Relaxed surfaces of SbSn2Mn3Ru6 (P-3m1)

Miller indices refer to the conventional cell with roughly a = 4.4 Å, c = 10.7 Å. A slab's termination, or an adsorbate's site, needn't be the most stable one. Unless it was free, the lattice is the bulk crystal's, which may come from another functional.

A (11-20) slab with N added as an adsorbate (24 Mn, 1 N, 48 Ru, 8 Sb and 16 Sn atoms, net moment 0.7 μB), relaxed in RPBE with the first 48 atoms held:
97
Lattice="7.6961 0 0 0 21.7243 0 0 0 21.085" pbc="T T F"
Sn 2.564 3.607 5.734
Sn 5.132 7.255 5.734
Sn 2.564 14.469 5.734
Sn 5.132 18.117 5.734
Sb 0 0 5.806
Sb 0 10.862 5.806
Mn 5.12 1.845 5.974
Mn 0 5.431 5.998
Mn 2.576 9.017 5.974
Mn 5.12 12.707 5.974
Mn 0 16.293 5.998
Mn 2.576 19.879 5.974
Ru 2.566 0.891 6.131
Ru 7.691 2.681 6.11
Ru 5.128 4.544 6.114
Ru 2.568 6.318 6.114
Ru 0.005 8.181 6.11
Ru 5.13 9.971 6.131
Ru 2.566 11.753 6.131
Ru 7.691 13.543 6.11
Ru 5.128 15.407 6.114
Ru 2.568 17.18 6.114
Ru 0.005 19.043 6.11
Ru 5.13 20.833 6.131
Sb 3.848 0 8.233
Ru 6.436 0.868 8.185
Mn 1.281 1.848 8.162
Ru 3.827 2.7 8.168
Sn 6.413 3.619 8.24
Ru 1.306 4.506 8.155
Mn 3.848 5.431 8.161
Ru 6.39 6.356 8.155
Sn 1.283 7.244 8.24
Ru 3.869 8.162 8.168
Mn 6.416 9.014 8.162
Ru 1.26 9.994 8.185
Sb 3.848 10.862 8.233
Ru 6.436 11.731 8.185
Mn 1.281 12.71 8.162
Ru 3.827 13.562 8.168
Sn 6.413 14.481 8.24
Ru 1.306 15.368 8.155
Mn 3.848 16.293 8.161
Ru 6.39 17.218 8.155
Sn 1.283 18.106 8.24
Ru 3.869 19.025 8.168
Mn 6.416 19.876 8.162
Ru 1.26 20.856 8.185
Sn 2.569 3.62 10.345
Sn 5.131 7.245 10.344
Sn 2.565 14.487 10.348
Sn 5.128 18.112 10.328
Ru 2.592 0.873 10.394
Mn 5.131 1.853 10.418
Ru 7.681 2.704 10.413
Ru 5.156 4.509 10.43
Mn 0.003 5.43 10.425
Ru 2.543 6.355 10.43
Ru 0.022 8.16 10.418
Mn 2.568 9.014 10.423
Ru 5.106 9.994 10.398
Sb 7.695 10.856 10.352
Ru 2.583 11.73 10.398
Mn 5.124 12.71 10.419
Ru 7.68 13.553 10.406
Ru 5.15 15.381 10.433
Mn 0.012 16.277 10.403
Ru 2.556 17.224 10.445
Ru 0.003 19 10.443
Mn 2.551 19.875 10.396
Ru 5.099 20.847 10.422
Sb 0.004 21.722 10.357
Ru 6.432 0.93 12.449
Ru 3.858 2.692 12.475
Ru 1.293 4.548 12.474
Ru 6.417 6.329 12.472
Ru 3.855 8.186 12.475
Ru 1.28 9.97 12.456
Ru 6.409 11.74 12.454
Ru 3.834 13.561 12.477
Ru 1.271 15.403 12.482
Ru 1.338 20.838 12.451
Mn 1.288 1.858 12.611
Mn 3.854 5.44 12.59
Mn 6.424 9.018 12.613
Mn 1.263 12.695 12.614
Ru 6.277 17.265 12.593
Ru 3.944 19.001 12.597
Mn 3.786 16.254 12.659
Mn 6.496 19.988 12.653
Sb 3.877 0.011 12.788
Sb 3.845 10.868 12.779
Sn 6.418 14.465 12.805
Sn 1.247 18.12 12.822
Sn 6.423 3.631 12.855
Sn 1.287 7.256 12.852
N 4.709 17.581 13.621

A (11-20) slab with O added as an adsorbate (24 Mn, 1 O, 48 Ru, 8 Sb and 16 Sn atoms, net moment 0.6 μB), relaxed in RPBE with the first 48 atoms held:
97
Lattice="7.6961 0 0 0 21.7243 0 0 0 21.085" pbc="T T F"
Sn 2.564 3.607 5.734
Sn 5.132 7.255 5.734
Sn 2.564 14.469 5.734
Sn 5.132 18.117 5.734
Sb 0 0 5.806
Sb 0 10.862 5.806
Mn 5.12 1.845 5.974
Mn 0 5.431 5.998
Mn 2.576 9.017 5.974
Mn 5.12 12.707 5.974
Mn 0 16.293 5.998
Mn 2.576 19.879 5.974
Ru 2.566 0.891 6.131
Ru 7.691 2.681 6.11
Ru 5.128 4.544 6.114
Ru 2.568 6.318 6.114
Ru 0.005 8.181 6.11
Ru 5.13 9.971 6.131
Ru 2.566 11.753 6.131
Ru 7.691 13.543 6.11
Ru 5.128 15.407 6.114
Ru 2.568 17.18 6.114
Ru 0.005 19.043 6.11
Ru 5.13 20.833 6.131
Sb 3.848 0 8.233
Ru 6.436 0.868 8.185
Mn 1.281 1.848 8.162
Ru 3.827 2.7 8.168
Sn 6.413 3.619 8.24
Ru 1.306 4.506 8.155
Mn 3.848 5.431 8.161
Ru 6.39 6.356 8.155
Sn 1.283 7.244 8.24
Ru 3.869 8.162 8.168
Mn 6.416 9.014 8.162
Ru 1.26 9.994 8.185
Sb 3.848 10.862 8.233
Ru 6.436 11.731 8.185
Mn 1.281 12.71 8.162
Ru 3.827 13.562 8.168
Sn 6.413 14.481 8.24
Ru 1.306 15.368 8.155
Mn 3.848 16.293 8.161
Ru 6.39 17.218 8.155
Sn 1.283 18.106 8.24
Ru 3.869 19.025 8.168
Mn 6.416 19.876 8.162
Ru 1.26 20.856 8.185
Sn 2.567 3.621 10.344
Sn 5.132 7.244 10.344
Sn 2.566 14.489 10.349
Sn 5.134 18.095 10.32
Ru 2.586 0.871 10.396
Mn 5.132 1.849 10.423
Ru 7.679 2.698 10.415
Ru 5.157 4.507 10.428
Mn 0.001 5.432 10.424
Ru 2.542 6.358 10.43
Ru 0.021 8.165 10.418
Mn 2.567 9.016 10.423
Ru 5.108 9.993 10.4
Sb 7.694 10.865 10.355
Ru 2.585 11.733 10.399
Mn 5.127 12.71 10.419
Ru 7.674 13.566 10.415
Ru 5.165 15.376 10.439
Mn 0.015 16.289 10.407
Ru 0.01 19.015 10.445
Mn 2.566 19.884 10.425
Ru 5.11 20.847 10.413
Sb 0.001 21.718 10.355
Ru 2.554 17.242 10.45
Ru 6.415 0.874 12.458
Ru 3.851 2.695 12.474
Ru 1.283 4.544 12.472
Ru 6.417 6.32 12.471
Ru 3.855 8.179 12.475
Ru 1.28 9.972 12.455
Ru 6.405 11.766 12.453
Ru 3.839 13.523 12.472
Ru 1.241 15.412 12.47
Ru 3.975 18.952 12.548
Ru 1.29 20.833 12.464
Mn 1.275 1.85 12.616
Mn 3.851 5.435 12.588
Mn 6.424 9.021 12.613
Mn 1.26 12.706 12.613
Mn 3.797 16.22 12.604
Ru 6.326 17.271 12.551
Mn 6.476 19.929 12.669
Sb 3.832 0.005 12.757
Sn 6.417 3.605 12.848
Sb 3.847 10.851 12.783
Sn 6.39 14.507 12.848
Sn 1.322 18.114 12.84
Sn 1.284 7.255 12.85
O 5.59 18.728 13.791

A (11-20) slab (24 Mn, 48 Ru, 8 Sb and 16 Sn atoms), relaxed in RPBE with the first 48 atoms held:
96
Lattice="7.6961 0 0 0 21.7243 0 0 0 21.085" pbc="T T F"
Sn 2.564 3.607 5.734
Sn 5.132 7.255 5.734
Sn 2.564 14.469 5.734
Sn 5.132 18.117 5.734
Sb 0 0 5.806
Sb 0 10.862 5.806
Mn 5.12 1.845 5.974
Mn 0 5.431 5.998
Mn 2.576 9.017 5.974
Mn 5.12 12.707 5.974
Mn 0 16.293 5.998
Mn 2.576 19.879 5.974
Ru 2.566 0.891 6.131
Ru 7.691 2.681 6.11
Ru 5.128 4.544 6.114
Ru 2.568 6.318 6.114
Ru 0.005 8.181 6.11
Ru 5.13 9.971 6.131
Ru 2.566 11.753 6.131
Ru 7.691 13.543 6.11
Ru 5.128 15.407 6.114
Ru 2.568 17.18 6.114
Ru 0.005 19.043 6.11
Ru 5.13 20.833 6.131
Sb 3.848 0 8.233
Ru 6.436 0.868 8.185
Mn 1.281 1.848 8.162
Ru 3.827 2.7 8.168
Sn 6.413 3.619 8.24
Ru 1.306 4.506 8.155
Mn 3.848 5.431 8.161
Ru 6.39 6.356 8.155
Sn 1.283 7.244 8.24
Ru 3.869 8.162 8.168
Mn 6.416 9.014 8.162
Ru 1.26 9.994 8.185
Sb 3.848 10.862 8.233
Ru 6.436 11.731 8.185
Mn 1.281 12.71 8.162
Ru 3.827 13.562 8.168
Sn 6.413 14.481 8.24
Ru 1.306 15.368 8.155
Mn 3.848 16.293 8.161
Ru 6.39 17.218 8.155
Sn 1.283 18.106 8.24
Ru 3.869 19.025 8.168
Mn 6.416 19.876 8.162
Ru 1.26 20.856 8.185
Sn 2.565 3.619 10.346
Sn 5.132 7.244 10.346
Sn 2.566 14.481 10.346
Sn 5.132 18.105 10.345
Sb 0 0 10.354
Ru 2.588 0.869 10.4
Mn 5.128 1.849 10.422
Ru 7.675 2.701 10.418
Ru 5.154 4.508 10.43
Mn -0.001 5.432 10.423
Ru 2.542 6.356 10.43
Ru 0.021 8.163 10.418
Mn 2.568 9.014 10.423
Ru 5.109 9.993 10.4
Sb 0.001 10.863 10.354
Ru 2.588 11.73 10.4
Mn 5.129 12.711 10.422
Ru 7.676 13.562 10.416
Ru 5.157 15.367 10.43
Mn 0.001 16.293 10.423
Ru 2.542 17.217 10.428
Ru 0.021 19.024 10.417
Mn 2.568 19.875 10.421
Ru 5.107 20.856 10.401
Ru 6.413 0.895 12.454
Ru 3.845 2.68 12.476
Ru 1.279 4.545 12.471
Ru 6.416 6.32 12.472
Ru 3.853 8.182 12.476
Ru 1.284 9.971 12.455
Ru 6.413 11.759 12.454
Ru 3.847 13.542 12.475
Ru 1.28 15.407 12.471
Ru 6.416 17.184 12.472
Ru 3.851 19.042 12.474
Ru 1.286 20.832 12.453
Mn 1.273 1.845 12.613
Mn 3.847 5.431 12.588
Mn 6.424 9.021 12.611
Mn 1.273 12.707 12.61
Mn 3.849 16.293 12.583
Mn 6.422 19.882 12.61
Sb 3.849 -0.001 12.776
Sn 6.412 3.61 12.849
Sb 3.849 10.862 12.778
Sn 6.414 14.474 12.848
Sn 1.283 18.117 12.847
Sn 1.284 7.256 12.851
